Relaxed crystal structures

MnCN2 (Fdd2), relaxed in r2SCAN:
{"group": "Fdd2", "cell": {"a": 5.512, "b": 8.01, "c": 10.252}, "sites": [["Mn", "8a", 0, 0, 0], ["C", "8a", 0, 0, 0.3807], ["N", "16b", 0.2122, 0.0453, 0.3772]]}

MnCN2 (F222), relaxed in r2SCAN:
{"group": "F222", "cell": {"a": 4.617, "b": 4.955, "c": 9.644}, "sites": [["Mn", "4a", 0, 0, 0], ["C", "4c", 0.25, 0.25, 0.25], ["N", "8h", 0.25, 0.25, 0.123]]}

Mn2O(CN2) (P-6m2), relaxed in r2SCAN:
{"group": "P-6m2", "cell": {"a": 3.193, "c": 7.411}, "sites": [["Mn", "2g", 0, 0, 0.1768], ["O", "1e", "2/3", "1/3", 0], ["C", "1d", "1/3", "2/3", 0.5], ["N", "2h", "1/3", "2/3", 0.3344]]}

Mn(CN)2 (P42nm), relaxed in r2SCAN:
{"group": "P4_2nm", "cell": {"a": 6.087, "c": 6.071}, "sites": [["Mn", "2a", 0, 0, 0], ["C", "4c", 0.2006, 0.2006, 0.1931], ["N", "4c", 0.3111, 0.3111, 0.3027]]}

Mn2(CO3)F2 (C2), relaxed in r2SCAN:
{"group": "C2", "cell": {"a": 8.508, "b": 4.882, "c": 5.464, "beta": 110}, "sites": [["Mn", "4c", 0.2868, 0, 0.7788], ["C", "2a", 0, 0.0002, 0], ["O", "2a", 0, 0.7348, 0], ["O", "4c", 0.1266, 0.1306, -0.0166], ["F", "4c", 0.1829, 0.2918, 0.5143]]}

MnCN2 (Fdd2), relaxed in HSE06:
{"group": "Fdd2", "cell": {"a": 5.457, "b": 8.264, "c": 10.471}, "sites": [["Mn", "8a", 0, 0, 0], ["C", "8a", 0, 0, 0.3781], ["N", "16b", 0.2108, 0.0495, 0.3758]]}
